Relaxed crystal structures

MgMn2O4 (I41/amd), relaxed in r2SCAN+U+rVV10:
{"group": "I4_1/amd", "origin": 2, "cell": {"a": 5.716, "c": 9.281}, "sites": [["Mg", "4a", 0, 0.75, 0.125], ["Mn", "8d", 0, 0, 0.5], ["O", "16h", 0, 0.0238, 0.2541]]}

PbMn2O4 (Ama2), relaxed in r2SCAN+U:
{"group": "Ama2", "cell": {"a": 9.822, "b": 10.459, "c": 3.424}, "sites": [["Pb", "4b", 0.25, 0.0842, 0.53], ["Mn", "8c", 0.0687, 0.8495, 0.1186], ["O", "4a", 0, 0, 0.3844], ["O", "4b", 0.25, 0.9185, 0.0884], ["O", "8c", 0.0983, 0.7396, 0.6589]]}

PbMnO3 (R-3), relaxed in r2SCAN+U+rVV10:
{"group": "R-3", "cell": {"a": 5, "c": 20.395}, "sites": [["Pb", "6c", 0, 0, 0.3907], ["Mn", "6c", 0, 0, 0.1667], ["O", "18f", 0.3334, 0.0418, 0.2182]]}

PbMn2O4 (P21/m), relaxed in r2SCAN+U+rVV10:
{"group": "P2_1/m", "cell": {"a": 5.635, "b": 5.671, "c": 6.017, "beta": 103.1}, "sites": [["Pb", "2e", 0.7155, 0.25, 0.4855], ["Mn", "2a", 0, 0, 0], ["Mn", "2e", 0.474, 0.25, -0.0235], ["O", "4f", 0.425, 0.0049, 0.1906], ["O", "2e", 0.9116, 0.25, 0.1771], ["O", "2e", 0.0894, 0.25, 0.8189]]}

PbMn2O4 (P-1), relaxed in r2SCAN+U+rVV10:
{"group": "P-1", "cell": {"a": 4.585, "b": 5.627, "c": 7.294, "alpha": 101.44, "beta": 100.86, "gamma": 90.05}, "sites": [["Pb", "2i", 0.2348, 0.2663, 0.0621], ["Mn", "2i", 0.259, 0.6552, 0.6058], ["Mn", "2i", 0.3062, 0.1535, 0.6137], ["O", "2i", 0.2242, 0.3542, 0.4235], ["O", "2i", 0.2246, 0.8593, 0.4271], ["O", "2i", 0.3583, 0.4584, 0.7985], ["O", "2i", 0.3631, 0.9467, 0.8001]]}

BaMn2O4 (P21/m), relaxed in r2SCAN+U+rVV10:
{"group": "P2_1/m", "cell": {"a": 5.689, "b": 4.6, "c": 7.503, "beta": 101.08}, "sites": [["Ba", "2e", 0.2252, 0.25, 0.4098], ["Mn", "2e", 0.3488, 0.25, 0.8841], ["Mn", "2e", 0.8446, 0.25, 0.8955], ["O", "2e", 0.0428, 0.25, 0.7092], ["O", "2e", 0.1441, 0.25, 0.0628], ["O", "2e", 0.5593, 0.25, 0.7085], ["O", "2e", 0.6384, 0.25, 0.0667]]}

SrMn2O4 (P21/m), relaxed in r2SCAN+U+rVV10:
{"group": "P2_1/m", "cell": {"a": 5.657, "b": 4.468, "c": 7.192, "beta": 101.41}, "sites": [["Sr", "2e", 0.2261, 0.25, 0.4127], ["Mn", "2e", 0.3474, 0.25, 0.8777], ["Mn", "2e", 0.8433, 0.25, 0.8892], ["O", "2e", 0.039, 0.25, 0.694], ["O", "2e", 0.1447, 0.25, 0.0675], ["O", "2e", 0.5567, 0.25, 0.6925], ["O", "2e", 0.6389, 0.25, 0.069]]}

BaMn2O4 (P21/c), relaxed in r2SCAN+U+rVV10:
{"group": "P2_1/c", "cell": {"a": 6.009, "b": 5.472, "c": 6.098, "beta": 101.23}, "sites": [["Ba", "2a", 0, 0, 0], ["Mn", "4e", 0.4771, 0.096, 0.7109], ["O", "4e", 0.2899, 0.6656, 0.263], ["O", "4e", 0.323, 0.1625, 0.3565]]}
